Relaxed surfaces of Ta2Si (I4/mcm)

Miller indices refer to the conventional cell with roughly a = 6.2 Å, c = 5.0 Å. A slab's termination, or an adsorbate's site, needn't be the most stable one. Unless it was free, the lattice is the bulk crystal's, which may come from another functional.

A (001) slab (16 Si and 32 Ta atoms), relaxed in r2SCAN:
48
Lattice="6.1687 0 0 0 12.3374 0 0 0 24.9959" pbc="T T F"
Si 3.112 3.173 7.562
Si 0.027 12.249 7.562
Ta 4.135 1.046 8.699
Ta 1.05 2.039 8.699
Ta 2.12 5.226 8.835
Ta 4.091 7.212 8.825
Ta 1.007 8.21 8.825
Ta 5.204 10.196 8.835
Ta 5.211 4.045 8.853
Ta 2.127 11.377 8.853
Si 6.155 6.178 9.925
Si 3.071 9.244 9.925
Si 3.082 3.086 9.973
Si 6.167 12.336 9.973
Ta 2.079 1.008 11.212
Ta 5.164 2.077 11.212
Ta 1.02 4.118 11.234
Ta 4.096 5.163 11.222
Ta 2.049 7.186 11.244
Ta 5.133 8.236 11.244
Ta 1.011 10.259 11.222
Ta 4.105 11.304 11.234
Si 0.012 0.001 12.499
Si 3.096 3.084 12.499
Si 6.157 6.169 12.497
Si 3.072 9.252 12.497
Ta 4.12 1.017 13.752
Ta 1.036 2.067 13.752
Ta 5.157 4.09 13.774
Ta 2.064 5.135 13.762
Ta 4.09 7.177 13.784
Ta 1.005 8.245 13.784
Ta 5.148 10.286 13.762
Ta 2.073 11.332 13.774
Si 0.002 6.167 15.023
Si 3.086 9.254 15.023
Si 0.014 0.009 15.07
Si 3.098 3.075 15.07
Ta 4.042 5.208 16.142
Ta 0.957 10.214 16.142
Ta 2.078 1.043 16.171
Ta 5.162 2.042 16.171
Ta 0.965 4.027 16.161
Ta 4.049 11.395 16.161
Ta 2.034 7.214 16.297
Ta 5.118 8.207 16.297
Si 6.141 6.08 17.434
Si 3.057 9.342 17.434

A (001) slab with OH added as an adsorbate (1 H, 1 O, 16 Si and 32 Ta atoms), relaxed in r2SCAN with the first 26 atoms held:
50
Lattice="6.1687 0 0 0 12.3374 0 0 0 24.9959" pbc="T T F"
Si 3.112 3.173 6.312
Si 0.027 12.249 6.312
Ta 4.135 1.046 7.449
Ta 1.05 2.039 7.449
Ta 5.211 4.045 7.603
Ta 2.12 5.226 7.585
Ta 4.091 7.212 7.575
Ta 1.007 8.21 7.575
Ta 5.204 10.196 7.585
Ta 2.127 11.377 7.603
Si 3.082 3.086 8.723
Si 6.155 6.178 8.675
Si 3.071 9.244 8.675
Si 6.167 12.336 8.723
Ta 2.079 1.008 9.962
Ta 5.164 2.077 9.962
Ta 1.02 4.118 9.984
Ta 4.096 5.163 9.972
Ta 2.049 7.186 9.994
Ta 5.133 8.236 9.994
Ta 1.011 10.259 9.972
Ta 4.105 11.304 9.984
Si 0.012 0.001 11.249
Si 3.096 3.084 11.249
Si 6.157 6.169 11.247
Si 3.072 9.252 11.247
Ta 4.106 1.01 12.49
Ta 1.027 2.069 12.509
Ta 5.154 4.087 12.542
Ta 2.062 5.141 12.509
Ta 4.088 7.175 12.538
Ta 1.006 8.25 12.536
Ta 5.148 10.283 12.505
Ta 2.074 11.332 12.526
Si 3.096 3.083 13.816
Si 0.004 6.17 13.778
Si 3.097 9.262 13.783
Si 0.007 12.331 13.799
Ta 2.107 1.025 14.896
Ta 5.107 1.97 14.92
Ta 3.997 5.244 14.863
Ta 0.942 10.203 14.878
Ta 1.053 4.114 14.974
Ta 4.09 11.382 14.96
Ta 2.011 7.234 15.069
Ta 5.113 8.196 15.065
O 0.76 2.277 16.178
Si 6.107 6.082 16.213
Si 3.049 9.345 16.203
H 0.725 2.331 17.141
